Relaxed point defects in Cu2ZnSnSeTe3 (P1)

Each is one defect in a periodic cell, named by the atoms that it adds and removes. Nearby atoms may have rearranged, and its site needn't be the most stable one. Unless it was free, the lattice is the bulk crystal's, which may come from another functional.

Se in place of one Zn atom (Cu12Se7Sn6Te18Zn5, charge +2), loosely relaxed in r2SCAN:
48
Lattice="-3.037 -9.0269 -6.0025 3.0039 -9.0273 6.0186 -12.0418 -0.022 -0.0206" pbc="T T T"
Te -7.71 -10.621 -4.561
Te -10.419 -7.451 -4.578
Te -4.403 -7.463 -4.567
Te -13.906 -10.605 -4.46
Sn -6.104 -8.994 -2.98
Cu -9.01 -12.174 -2.937
Sn -12.09 -8.98 -2.946
Cu -8.976 -6.103 -2.937
Cu -2.979 -6.09 -2.932
Cu -3.034 -12.193 -2.848
Se -7.591 -7.469 -1.47
Se -1.597 -7.424 -1.464
Se -7.622 -13.465 -1.432
Se -1.571 -13.444 -1.405
Te -10.475 -10.675 -1.42
Te -4.474 -10.642 -1.397
Te -10.59 -4.796 -1.439
Te -4.471 -4.608 -1.444
Cu -6.133 -12.137 -0.074
Cu -0.071 -12.103 -0.068
Cu -6.1 -6.111 -0.148
Zn -2.968 -2.916 -0.058
Se -9.062 -2.767 -0.125
Zn -9.016 -14.985 -0.043
Zn -2.965 -14.958 -0.028
Zn -8.944 -8.977 -0.043
Zn -2.966 -8.926 -0.044
Cu -0.168 -6.153 -0.011
Te -10.721 -13.634 1.436
Te -4.687 -13.619 1.444
Te -7.38 -10.495 1.448
Te -1.362 -10.435 1.396
Te -10.674 -7.634 1.419
Te -4.689 -7.556 1.417
Te -1.423 -4.456 1.437
Te -7.311 -4.586 1.472
Sn -9.127 -11.998 3.018
Sn -3.046 -11.967 2.986
Cu -5.944 -9.073 3.032
Cu 0.078 -9.125 3.058
Sn -9.126 -6.024 3.073
Sn -3.089 -5.966 3.064
Se -4.37 -10.199 4.419
Se 1.436 -10.446 4.567
Te -7.465 -7.688 4.595
Te -1.392 -7.61 4.558
Cu 2.9 -9.105 5.951
Cu -2.978 -9.021 5.961

Te in place of one Cu atom (Cu11Se6Sn6Te19Zn6, charge +3), loosely relaxed in r2SCAN:
48
Lattice="-3.037 -9.0269 -6.0025 3.0039 -9.0273 6.0186 -12.0418 -0.022 -0.0206" pbc="T T T"
Te -13.738 -10.629 -4.604
Te -4.335 -7.466 -4.591
Te -7.494 -10.709 -4.426
Te -10.544 -7.221 -4.368
Cu -8.996 -12.108 -2.899
Cu -2.943 -12.096 -2.919
Sn -12.202 -9.074 -2.891
Sn -5.989 -8.862 -2.862
Cu -2.941 -6.116 -2.918
Cu -8.869 -6.031 -2.84
Se -1.535 -13.39 -1.452
Se -7.587 -13.438 -1.449
Te -10.477 -10.657 -1.39
Te -4.458 -10.68 -1.394
Se -1.625 -7.456 -1.417
Se -7.574 -7.401 -1.39
Te -10.578 -4.724 -1.431
Te -4.456 -4.66 -1.418
Zn -9.081 -14.906 -0.168
Zn -2.875 -2.955 -0.203
Cu -6.105 -12.135 -0.075
Zn -8.997 -8.926 -0.054
Cu -0.198 -6.095 -0.056
Cu -0.076 -12.103 -0.038
Zn -2.977 -8.981 -0.008
Cu -6.076 -6.092 -0.03
Zn -9.079 -3.117 0.034
Zn -2.81 -14.845 0.051
Te -10.717 -13.644 1.442
Te -4.67 -13.645 1.402
Te -7.432 -10.488 1.353
Te -10.713 -7.551 1.403
Te -7.365 -4.455 1.445
Te -1.379 -4.388 1.44
Te -1.373 -10.473 1.451
Te -4.688 -7.634 1.457
Sn -3.05 -12.065 2.992
Sn -9.091 -11.999 2.996
Cu -6.047 -9.136 2.993
Cu 0.138 -9.134 3.012
Sn -9.083 -5.961 3.033
Sn -3.12 -5.924 2.976
Se -4.931 -10.79 4.313
Te -1.168 -7.448 4.423
Se 1.493 -10.422 4.533
Te -7.478 -7.668 4.56
Cu 2.95 -9.109 5.924
Te -3.225 -9.041 5.868

Te in place of one Cu atom (Cu11Se6Sn6Te19Zn6, charge +1), loosely relaxed in r2SCAN:
48
Lattice="-3.037 -9.0269 -6.0025 3.0039 -9.0273 6.0186 -12.0418 -0.022 -0.0206" pbc="T T T"
Te -10.579 -7.585 -4.816
Te -13.72 -10.606 -4.599
Te -7.73 -10.632 -4.607
Te -4.366 -7.439 -4.587
Te -8.334 -6.738 -3.168
Cu -9.044 -12.066 -2.955
Cu -2.932 -12.123 -2.954
Sn -6.118 -8.97 -3.038
Sn -12.207 -8.966 -2.934
Cu -2.962 -6.082 -2.942
Se -7.652 -13.379 -1.484
Se -1.532 -13.428 -1.483
Te -4.445 -10.686 -1.482
Te -10.516 -10.611 -1.421
Se -1.635 -7.401 -1.416
Te -10.64 -4.575 -1.435
Te -4.448 -4.628 -1.424
Se -7.179 -7.826 -0.883
Cu -6.207 -11.994 -0.154
Zn -2.868 -14.977 -0.121
Zn -9.073 -14.821 -0.115
Cu -0.096 -12.082 -0.071
Zn -3.023 -8.968 -0.054
Cu -0.15 -6.079 -0.072
Zn -9.042 -2.983 -0.09
Zn -2.94 -2.911 -0.048
Zn -9.099 -9.03 0.138
Cu -5.96 -5.988 0.093
Te -4.61 -13.457 1.219
Te -1.407 -10.453 1.42
Te -7.431 -4.412 1.422
Te -1.376 -4.429 1.427
Te -10.729 -13.576 1.458
Te -7.455 -10.509 1.528
Te -10.77 -7.562 1.455
Te -4.609 -7.584 1.544
Sn -9.084 -5.983 3.001
Sn -3.066 -11.961 3.074
Sn -9.214 -11.932 3.13
Cu -5.987 -9.102 3.089
Cu -0.034 -9.061 3.074
Sn -3.052 -5.896 3.082
Se -4.638 -10.495 4.532
Se 1.348 -10.335 4.596
Te -7.484 -7.633 4.594
Te -1.479 -7.603 4.62
Cu -3.095 -9.211 5.834
Cu 2.926 -9.099 5.945

Te in place of one Zn atom (Cu12Se6Sn6Te19Zn5, charge +2), relaxed in r2SCAN:
48
Lattice="-3.037 -9.0269 -6.0025 3.0039 -9.0273 6.0186 -12.0418 -0.022 -0.0206" pbc="T T T"
Te -7.693 -10.626 -4.562
Te -10.421 -7.474 -4.599
Te -4.424 -7.447 -4.556
Te -13.97 -10.563 -4.381
Sn -6.11 -8.993 -2.969
Cu -8.979 -6.132 -2.952
Cu -8.968 -12.167 -2.928
Sn -12.092 -8.961 -2.931
Cu -2.985 -6.082 -2.931
Cu -3.074 -12.206 -2.809
Se -7.598 -7.461 -1.467
Se -1.615 -7.424 -1.458
Te -10.659 -4.847 -1.491
Se -7.613 -13.474 -1.419
Se -1.58 -13.44 -1.396
Te -10.461 -10.672 -1.442
Te -4.511 -10.646 -1.366
Te -4.475 -4.601 -1.44
Cu -6.089 -6.122 -0.16
Te -8.997 -2.769 -0.172
Cu -12.089 -12.13 -0.12
Zn -8.947 -8.977 -0.05
Zn -2.96 -2.923 -0.054
Zn -9.012 -14.993 -0.045
Zn -2.978 -14.94 -0.013
Cu -6.151 -12.143 -0.045
Zn -2.965 -8.94 -0.042
Cu -0.197 -6.174 0.014
Te -10.73 -13.647 1.416
Te -1.323 -10.435 1.361
Te -10.674 -7.636 1.414
Te -4.672 -7.552 1.408
Te -1.422 -4.455 1.449
Te -4.698 -13.614 1.465
Te -7.397 -10.49 1.457
Te -7.281 -4.625 1.519
Sn -2.997 -11.968 2.942
Sn -9.17 -11.985 2.995
Cu -5.961 -9.059 3.014
Cu 0.078 -9.122 3.059
Sn -9.152 -6.043 3.097
Sn -3.086 -5.971 3.068
Se -4.252 -10.124 4.313
Se 1.428 -10.44 4.575
Te -7.47 -7.701 4.605
Te -1.372 -7.59 4.558
Cu 2.876 -9.092 5.961
Cu -2.935 -9.01 5.973

Te in place of one Zn atom (Cu12Se6Sn6Te19Zn5, charge +1, atomic moments summing to 0.7 μB), relaxed in r2SCAN:
48
Lattice="-3.037 -9.0269 -6.0025 3.0039 -9.0273 6.0186 -12.0418 -0.022 -0.0206" pbc="T T T"
Te -10.407 -7.488 -4.593
Te -7.683 -10.646 -4.544
Te -4.456 -7.402 -4.531
Te -13.995 -10.537 -4.348
Sn -6.105 -8.998 -2.953
Cu -8.988 -12.208 -2.942
Sn -12.082 -9.003 -2.939
Cu -8.96 -6.167 -2.934
Cu -2.96 -6.079 -2.911
Cu -3.033 -12.234 -2.792
Se -1.599 -7.459 -1.454
Te -10.67 -4.878 -1.486
Se -7.62 -13.498 -1.421
Se -1.536 -13.477 -1.411
Te -10.433 -10.69 -1.434
Te -4.509 -10.68 -1.359
Se -7.587 -7.473 -1.435
Te -4.463 -4.615 -1.418
Te -9.324 -2.494 -0.52
Cu -12.087 -12.134 -0.13
Cu -6.135 -6.069 -0.111
Cu -5.936 -18.042 -0.007
Zn -9.014 -15.018 -0.042
Zn -2.982 -14.909 -0.014
Cu -6.156 -12.17 -0.041
Zn -8.959 -8.984 -0.028
Zn -2.962 -8.97 -0.036
Cu -0.201 -6.219 0.043
Zn -2.947 -2.941 -0.036
Te -10.736 -13.657 1.406
Te -1.296 -10.439 1.362
Te -4.674 -7.538 1.371
Te -7.388 -4.493 1.434
Te -4.692 -13.605 1.499
Te -7.39 -10.504 1.458
Te -10.649 -7.637 1.455
Te -1.402 -4.47 1.47
Sn -9.164 -12.021 3.004
Sn -2.961 -11.966 2.957
Cu -5.948 -9.05 3.008
Sn -9.044 -6.005 3.048
Cu 0.099 -9.139 3.082
Sn -3.091 -5.992 3.068
Se -4.178 -10.102 4.285
Se 1.443 -10.459 4.598
Te -7.477 -7.713 4.62
Te -1.349 -7.589 4.572
Cu 2.824 -9.056 5.998

Cu in place of one Se atom (Cu13Se5Sn6Te18Zn6, charge +1), loosely relaxed in r2SCAN:
48
Lattice="-3.037 -9.0269 -6.0025 3.0039 -9.0273 6.0186 -12.0418 -0.022 -0.0206" pbc="T T T"
Cu -8.942 -8.978 -5.955
Te -13.737 -10.654 -4.579
Te -7.684 -10.686 -4.576
Te -10.431 -7.472 -4.611
Te -4.389 -7.476 -4.578
Sn -12.141 -9 -2.982
Sn -6.081 -9.016 -2.986
Cu -8.942 -6.113 -2.964
Cu -9.024 -12.173 -2.949
Cu -2.969 -12.159 -2.896
Cu -2.958 -6.105 -2.947
Se -7.605 -13.452 -1.461
Se -7.575 -7.476 -1.48
Se -1.565 -7.402 -1.457
Te -4.55 -4.577 -1.544
Se -1.558 -13.481 -1.442
Te -10.52 -10.684 -1.446
Te -4.464 -10.682 -1.402
Te -10.443 -4.654 -1.438
Zn -8.987 -14.967 -0.079
Cu -6.077 -12.199 -0.051
Cu -0.099 -12.135 -0.07
Zn -8.977 -8.981 -0.092
Zn -2.869 -8.992 -0.054
Cu -6.069 -6.104 -0.135
Cu -0.062 -6.107 -0.065
Zn -2.976 -3.027 -0.122
Zn -8.952 -2.898 -0.091
Cu -0.11 -0.13 -0.052
Zn -2.948 -14.936 0.018
Te -10.697 -13.642 1.427
Te -7.392 -10.523 1.397
Te -10.68 -7.64 1.413
Te -4.627 -7.615 1.414
Te -7.385 -4.482 1.365
Te -1.366 -4.46 1.412
Te -4.612 -13.562 1.526
Te -1.397 -10.528 1.467
Cu -6.082 -9.003 2.936
Sn -9.105 -12.02 3.043
Cu 0.068 -9.147 3.035
Sn -9.069 -6.015 3.003
Sn -3.066 -5.956 3.037
Sn -3.306 -11.688 3.26
Se 1.428 -10.465 4.56
Te -7.453 -7.718 4.628
Te -1.4 -7.62 4.56
Cu -4.749 -10.1 4.75

Cu in place of one Se atom (Cu13Se5Sn6Te18Zn6, charge -1), loosely relaxed in r2SCAN:
48
Lattice="-3.037 -9.0269 -6.0025 3.0039 -9.0273 6.0186 -12.0418 -0.022 -0.0206" pbc="T T T"
Cu -8.97 -8.962 -5.96
Te -4.368 -7.509 -4.67
Te -7.691 -10.675 -4.585
Te -10.332 -7.426 -4.478
Te -13.8 -10.746 -4.401
Cu -9.052 -12.162 -2.976
Sn -12.135 -8.993 -2.995
Sn -6.091 -8.981 -3.012
Cu -2.998 -6.1 -3.009
Cu -8.929 -6.044 -2.863
Cu -3.15 -12.197 -2.831
Te -4.56 -4.517 -1.607
Se -7.642 -13.496 -1.491
Se -7.546 -7.439 -1.461
Se -1.573 -7.385 -1.489
Se -1.664 -13.425 -1.432
Te -10.528 -10.673 -1.442
Te -4.548 -10.632 -1.36
Te -10.466 -4.589 -1.388
Cu -6.069 -6.01 -0.157
Zn -2.998 -2.993 -0.16
Zn -8.915 -15.117 -0.099
Cu -6.101 -12.278 -0.077
Cu -0.115 -12.155 -0.073
Zn -2.814 -8.998 -0.076
Zn -9.026 -8.923 -0.09
Cu -0.085 -6.096 -0.074
Zn -2.963 -14.861 0.036
Zn -8.979 -2.838 0.014
Cu -0.023 -0.239 -0.045
Te -10.676 -13.715 1.34
Te -7.459 -10.579 1.299
Te -4.588 -7.567 1.28
Te -10.608 -7.518 1.428
Te -7.433 -4.452 1.353
Te -1.42 -4.457 1.387
Te -1.381 -10.509 1.479
Te -4.619 -13.533 1.575
Cu -6.019 -9.06 2.641
Sn -9.129 -12.051 3.007
Cu 0.101 -9.06 2.99
Sn -3.094 -5.979 3.008
Sn -3.36 -11.561 3.299
Sn -8.916 -6.088 3.286
Se 1.434 -10.455 4.521
Te -1.416 -7.599 4.557
Cu -4.935 -9.988 4.731
Te -6.943 -8.268 4.815

Cu in place of one Te atom (Cu13Se6Sn6Te17Zn6, charge +1), relaxed in r2SCAN:
48
Lattice="-3.037 -9.0269 -6.0025 3.0039 -9.0273 6.0186 -12.0418 -0.022 -0.0206" pbc="T T T"
Cu -10.088 -7.323 -4.671
Te -4.394 -7.472 -4.565
Te -7.805 -10.567 -4.518
Te -13.627 -10.519 -4.485
Sn -11.821 -8.689 -3.224
Sn -6.112 -8.959 -2.952
Cu -9.055 -12.127 -2.872
Cu -2.952 -12.079 -2.924
Cu -2.927 -6.082 -2.935
Cu -8.918 -6.041 -2.816
Te -10.59 -10.613 -1.473
Se -1.5 -7.43 -1.524
Se -7.616 -13.478 -1.445
Se -1.614 -13.461 -1.443
Te -4.486 -10.646 -1.413
Se -7.648 -7.474 -1.419
Te -10.535 -4.655 -1.407
Te -4.492 -4.641 -1.449
Cu -0.101 -12.168 -0.08
Cu -6.149 -12.112 -0.11
Zn -2.872 -8.949 -0.108
Cu -6.112 -6.12 -0.076
Zn -3.036 -2.895 -0.075
Zn -8.85 -15.098 0.007
Zn -2.965 -15.003 -0.026
Zn -9.067 -9.028 -0.03
Cu -0.17 -6.091 -0.048
Zn -9.018 -2.934 0.012
Cu -0.045 -0.109 -0.046
Te -10.627 -13.672 1.389
Te -4.799 -13.704 1.384
Te -7.415 -10.474 1.429
Te -1.401 -10.535 1.429
Te -4.631 -7.628 1.397
Te -7.403 -4.489 1.44
Te -1.39 -4.36 1.416
Te -10.747 -7.604 1.463
Sn -9.126 -11.978 3.047
Sn -3.174 -12.019 3.048
Cu -5.951 -9.115 3.04
Sn -3.093 -5.934 2.986
Cu -0.003 -9.136 3.079
Sn -9.09 -6.009 3.066
Se -4.64 -10.436 4.596
Se 1.418 -10.421 4.589
Te -7.437 -7.694 4.609
Te -1.526 -7.623 4.603
Cu -3.093 -9.137 5.883

Cu in place of one Te atom (Cu13Se6Sn6Te17Zn6, charge -1), loosely relaxed in r2SCAN:
48
Lattice="-3.037 -9.0269 -6.0025 3.0039 -9.0273 6.0186 -12.0418 -0.022 -0.0206" pbc="T T T"
Te -13.732 -10.553 -4.641
Te -10.569 -7.337 -4.638
Te -7.672 -10.463 -4.482
Sn -5.893 -8.698 -3.058
Cu -8.921 -12.123 -2.976
Cu -3.003 -12.043 -3.017
Sn -12.08 -9.007 -2.999
Cu -9.025 -6.132 -2.924
Cu -2.915 -6.054 -2.535
Se -1.575 -13.407 -1.605
Te -10.561 -4.609 -1.498
Se -7.648 -13.455 -1.421
Te -10.44 -10.703 -1.422
Te -4.509 -10.663 -1.432
Se -7.624 -7.444 -1.418
Se -1.486 -7.496 -1.347
Te -4.445 -4.559 -1.256
Cu -12.086 -12.236 -0.213
Zn -9.027 -2.928 -0.152
Zn -2.876 -14.872 -0.071
Zn -9.359 -14.755 -0.046
Cu -6.148 -12.147 -0.048
Zn -2.877 -9.127 -0.039
Zn -8.896 -9.025 0.004
Cu -6.125 -6.163 -0.024
Cu -12.052 -6.093 -0.04
Zn -2.92 -2.757 0.055
Te -0.865 -15.939 1.297
Cu -11.139 -13.924 1.41
Te -10.678 -7.657 1.44
Te -4.617 -7.72 1.399
Te -1.411 -4.472 1.434
Te -7.388 -4.396 1.368
Te -4.658 -13.648 1.451
Te -7.578 -10.699 1.52
Te -1.227 -10.632 1.476
Sn -9.571 -12.348 2.89
Sn -9.058 -5.982 2.939
Cu -5.97 -9.278 2.963
Sn -3.066 -12.029 3.075
Sn -3.118 -5.999 3.063
Cu 0.108 -9.145 3.153
Te -7.35 -7.637 4.379
Se -4.538 -10.432 4.553
Se 1.511 -10.406 4.648
Te -1.411 -7.623 4.618
Cu -9.006 -8.942 5.851
Cu -3.113 -9.026 5.989

Cu in place of one Te atom (Cu13Se6Sn6Te17Zn6, charge -3), relaxed in r2SCAN:
48
Lattice="-3.037 -9.0269 -6.0025 3.0039 -9.0273 6.0186 -12.0418 -0.022 -0.0206" pbc="T T T"
Te -10.714 -7.206 -4.747
Te -13.702 -10.538 -4.641
Te -7.799 -10.495 -4.526
Sn -12.033 -8.92 -3.054
Sn -5.953 -8.714 -3.072
Cu -8.966 -12.152 -3.005
Cu -3.019 -12.049 -3.05
Cu -9.101 -6.227 -2.954
Cu -2.96 -6.093 -2.49
Se -1.588 -13.433 -1.662
Se -7.631 -13.463 -1.479
Te -10.491 -10.703 -1.492
Te -10.541 -4.649 -1.47
Te -4.513 -10.729 -1.405
Se -7.708 -7.492 -1.362
Se -1.524 -7.551 -1.337
Te -4.486 -4.587 -1.229
Zn -9.841 -14.125 -0.448
Cu -11.832 -12.514 -0.329
Zn -2.817 -14.909 -0.082
Zn -9.014 -2.953 -0.128
Cu -6.264 -17.993 0.008
Cu -6.153 -12.205 -0.016
Zn -2.839 -9.241 -0.043
Zn -8.933 -9.107 -0.009
Cu -6.137 -6.237 -0.019
Cu -0.056 -6.114 -0.036
Zn -2.982 -2.741 0.069
Te -0.782 -15.883 1.283
Te -1.17 -10.803 1.422
Te -10.76 -7.767 1.406
Te -4.58 -7.786 1.373
Te -7.425 -4.477 1.385
Te -1.423 -4.469 1.393
Cu -11.153 -13.876 1.545
Te -4.667 -13.756 1.451
Te -7.602 -10.741 1.551
Sn -9.141 -6.082 2.882
Sn -9.567 -12.392 2.973
Cu -5.983 -9.277 2.955
Sn -3.092 -6.038 3.048
Sn -3.08 -12.088 3.05
Cu 0.051 -9.265 3.145
Te -7.329 -7.56 4.365
Se -4.557 -10.455 4.526
Te -1.389 -7.681 4.629
Se 1.536 -10.426 4.68
Cu -8.937 -8.914 5.843

Cu in place of one Sn atom (Cu13Se6Sn5Te18Zn6, charge -3), relaxed in r2SCAN:
48
Lattice="-3.037 -9.0269 -6.0025 3.0039 -9.0273 6.0186 -12.0418 -0.022 -0.0206" pbc="T T T"
Te -13.694 -10.624 -4.623
Te -7.689 -10.628 -4.561
Te -10.428 -7.462 -4.62
Te -4.356 -7.425 -4.551
Cu -2.954 -12.111 -2.959
Sn -12.111 -8.989 -2.984
Sn -6.098 -8.949 -2.971
Cu -2.89 -6.03 -2.959
Cu -9.006 -12.119 -2.919
Cu -9.047 -6.07 -2.923
Te -10.613 -4.538 -1.584
Se -7.615 -7.411 -1.471
Se -7.622 -13.451 -1.424
Se -1.57 -13.435 -1.441
Te -4.465 -10.663 -1.43
Te -10.495 -10.645 -1.388
Se -1.569 -7.419 -1.433
Te -4.454 -4.611 -1.407
Zn -9.042 -3.065 -0.163
Cu -12.041 -6.096 -0.139
Cu -6.1 -6.115 -0.075
Zn -2.865 -2.833 -0.113
Zn -2.945 -14.969 -0.034
Zn -9.109 -14.914 0.025
Cu -0.05 -12.163 -0.006
Cu -6.159 -12.079 -0.037
Zn -8.85 -9.009 0.027
Zn -2.951 -8.961 -0.049
Te -4.684 -13.625 1.428
Te -1.366 -10.468 1.449
Te -10.679 -7.632 1.419
Te -7.406 -4.457 1.427
Te -1.362 -4.464 1.399
Te -7.539 -10.613 1.532
Te -4.683 -7.637 1.451
Te -10.582 -13.489 1.56
Sn -3.09 -11.988 3.04
Cu -6.027 -9.197 3.023
Sn -9.101 -6 3.027
Sn -3.093 -5.935 3.033
Cu -9.141 -11.962 3.068
Cu 0.128 -9.145 3.13
Se 1.532 -10.511 4.502
Se -4.593 -10.468 4.558
Te -7.466 -7.662 4.577
Te -1.442 -7.635 4.573
Cu -3.085 -9.132 5.932
Cu 2.881 -9.122 5.921

Cu in place of one Sn atom (Cu13Se6Sn5Te18Zn6, charge -1), relaxed in r2SCAN:
48
Lattice="-3.037 -9.0269 -6.0025 3.0039 -9.0273 6.0186 -12.0418 -0.022 -0.0206" pbc="T T T"
Te -13.729 -10.616 -4.597
Te -7.661 -10.63 -4.592
Te -10.419 -7.463 -4.608
Te -4.348 -7.396 -4.56
Sn -12.108 -9.004 -2.987
Sn -6.089 -8.953 -2.987
Cu -2.877 -6.024 -2.954
Cu -8.978 -12.118 -2.941
Cu -2.978 -12.112 -2.928
Cu -9.048 -6.097 -2.891
Te -10.622 -4.54 -1.582
Se -7.605 -7.429 -1.46
Se -7.621 -13.46 -1.435
Se -1.581 -13.439 -1.431
Te -10.49 -10.663 -1.408
Te -4.505 -10.668 -1.404
Se -1.575 -7.427 -1.448
Te -4.429 -4.606 -1.416
Cu -12.06 -6.115 -0.143
Cu -6.1 -6.099 -0.086
Zn -9.064 -3.053 -0.144
Zn -2.812 -2.844 -0.141
Zn -2.976 -14.975 -0.041
Zn -9.096 -14.926 0.027
Cu -0.045 -12.155 -0.014
Cu -6.171 -12.108 -0.032
Zn -8.872 -9.026 0.015
Zn -2.958 -8.974 -0.035
Te -10.681 -7.624 1.414
Te -4.709 -7.634 1.446
Te -1.335 -4.462 1.391
Te -7.402 -4.442 1.411
Te -4.719 -13.631 1.468
Te -7.525 -10.61 1.54
Te -1.359 -10.469 1.451
Te -10.572 -13.466 1.554
Sn -3.093 -11.98 3.05
Cu -6.043 -9.178 3.034
Sn -9.095 -5.991 3.03
Sn -3.087 -5.958 3.023
Cu -9.128 -11.977 3.081
Cu 0.135 -9.126 3.125
Se 1.577 -10.465 4.47
Se -4.607 -10.464 4.559
Te -7.463 -7.651 4.589
Te -1.449 -7.651 4.569
Cu -3.089 -9.136 5.932
Cu 2.876 -9.096 5.929

Cu in place of one Sn atom (Cu13Se6Sn5Te18Zn6, charge -2, atomic moments summing to 0.8 μB), relaxed in r2SCAN:
48
Lattice="-3.037 -9.0269 -6.0025 3.0039 -9.0273 6.0186 -12.0418 -0.022 -0.0206" pbc="T T T"
Te -13.711 -10.618 -4.608
Te -7.668 -10.629 -4.581
Te -10.424 -7.465 -4.609
Te -4.356 -7.412 -4.551
Sn -12.111 -8.994 -2.987
Sn -6.092 -8.95 -2.98
Cu -2.884 -6.025 -2.956
Cu -8.987 -12.118 -2.935
Cu -2.967 -12.112 -2.946
Cu -9.044 -6.088 -2.902
Te -10.611 -4.543 -1.581
Se -7.608 -7.426 -1.462
Se -7.623 -13.458 -1.432
Se -1.58 -13.439 -1.435
Te -10.494 -10.657 -1.402
Te -4.49 -10.669 -1.416
Se -1.576 -7.425 -1.442
Te -4.439 -4.603 -1.409
Cu -12.053 -6.112 -0.145
Cu -6.1 -6.104 -0.083
Zn -9.051 -3.057 -0.149
Zn -2.826 -2.834 -0.13
Zn -2.966 -14.972 -0.034
Zn -9.101 -14.923 0.028
Cu -0.049 -12.159 -0.013
Cu -6.167 -12.1 -0.033
Zn -8.865 -9.022 0.019
Zn -2.958 -8.971 -0.04
Te -1.363 -10.471 1.449
Te -10.675 -7.626 1.415
Te -4.698 -7.632 1.447
Te -1.349 -4.469 1.394
Te -7.403 -4.45 1.42
Te -4.701 -13.627 1.452
Te -7.532 -10.614 1.538
Te -10.575 -13.475 1.554
Sn -3.093 -11.982 3.047
Cu -6.037 -9.181 3.026
Sn -9.097 -5.991 3.03
Sn -3.089 -5.944 3.026
Cu -9.133 -11.975 3.081
Cu 0.127 -9.128 3.123
Se 1.558 -10.477 4.479
Se -4.6 -10.465 4.558
Te -7.465 -7.657 4.583
Te -1.449 -7.64 4.57
Cu -3.088 -9.135 5.933
Cu 2.877 -9.105 5.93

Zn in place of one Se atom (Cu12Se5Sn6Te18Zn7, charge -2), relaxed in r2SCAN:
48
Lattice="-3.037 -9.0269 -6.0025 3.0039 -9.0273 6.0186 -12.0418 -0.022 -0.0206" pbc="T T T"
Cu -9.013 -8.899 -5.768
Te -4.391 -7.484 -4.689
Te -7.679 -10.636 -4.538
Te -13.802 -10.679 -4.41
Te -10.415 -7.334 -4.396
Sn -6.101 -8.933 -2.961
Cu -3.103 -5.999 -2.998
Cu -9.034 -12.128 -2.937
Cu -3.227 -12.112 -2.929
Sn -12.173 -8.963 -2.948
Cu -8.983 -5.974 -2.769
Te -4.71 -4.4 -1.651
Se -7.651 -13.5 -1.476
Se -1.619 -7.31 -1.507
Se -1.842 -13.313 -1.41
Te -10.525 -10.645 -1.423
Te -4.545 -10.609 -1.361
Se -7.595 -7.402 -1.418
Te -10.448 -4.506 -1.279
Cu -6.089 -5.981 -0.154
Zn -3.066 -2.969 -0.205
Zn -8.983 -15.127 -0.118
Cu -6.129 -12.25 -0.095
Cu -0.163 -12.159 -0.102
Zn -2.812 -8.951 -0.091
Cu -0.09 -6.086 -0.061
Cu -12.016 -0.187 -0.117
Zn -3.039 -14.909 -0.009
Zn -9.019 -8.912 -0.024
Zn -8.825 -2.889 0.276
Te -10.696 -13.67 1.341
Te -4.614 -7.581 1.268
Te -7.411 -10.557 1.35
Te -1.371 -10.478 1.421
Te -1.481 -4.447 1.361
Te -4.697 -13.602 1.521
Te -10.644 -7.526 1.473
Te -7.422 -4.621 1.581
Cu -5.645 -9.361 2.768
Sn -9.104 -12.037 3.029
Sn -3.546 -11.421 3.034
Cu 0.065 -9.088 3.033
Sn -3.123 -5.99 3.005
Sn -9.084 -6.091 3.481
Se 1.444 -10.438 4.536
Te -6.994 -8.151 4.578
Te -1.501 -7.675 4.566
Zn -4.894 -9.989 5.113

Zn in place of one Se atom (Cu12Se5Sn6Te18Zn7, charge -4), relaxed in r2SCAN:
48
Lattice="-3.037 -9.0269 -6.0025 3.0039 -9.0273 6.0186 -12.0418 -0.022 -0.0206" pbc="T T T"
Cu -8.965 -8.902 -5.772
Te -4.141 -7.295 -4.823
Te -7.731 -10.662 -4.495
Te -13.771 -10.671 -4.434
Te -10.368 -7.321 -4.395
Sn -6.031 -8.821 -3.105
Cu -3.308 -12.015 -2.99
Sn -12.135 -8.975 -2.964
Cu -9.074 -12.184 -2.905
Cu -3.059 -6.003 -2.825
Cu -8.944 -5.978 -2.75
Se -1.868 -13.327 -1.608
Te -4.698 -4.396 -1.616
Se -7.626 -13.537 -1.47
Se -1.535 -7.313 -1.464
Te -10.52 -10.658 -1.398
Te -4.598 -10.569 -1.379
Se -7.59 -7.443 -1.41
Te -10.41 -4.405 -1.356
Zn -8.956 -15.226 -0.196
Cu -0.21 -12.226 -0.245
Zn -3.091 -2.891 -0.167
Zn -2.95 -14.874 -0.091
Cu -6.129 -12.277 -0.075
Zn -2.77 -9.011 -0.137
Cu -12.005 -6.03 -0.099
Cu -6.086 -6.012 -0.141
Zn -8.941 -8.943 0.023
Zn -8.796 -2.975 0.276
Te -10.937 -14.019 1.031
Te -4.542 -7.606 1.229
Te -1.47 -4.431 1.311
Te -7.378 -10.578 1.379
Te -1.33 -10.551 1.39
Te -4.638 -13.645 1.489
Te -10.617 -7.547 1.46
Te -7.438 -4.705 1.628
Cu -5.49 -9.449 2.689
Sn -9.312 -12.116 2.911
Sn -3.545 -11.436 2.996
Cu 0.092 -9.119 3.001
Sn -3.085 -5.992 2.98
Sn -9.062 -6.192 3.528
Te -6.818 -8.313 4.543
Se 1.422 -10.37 4.622
Te -1.461 -7.678 4.554
Zn -4.818 -10.096 5.145
Cu -8.939 -9.191 5.85
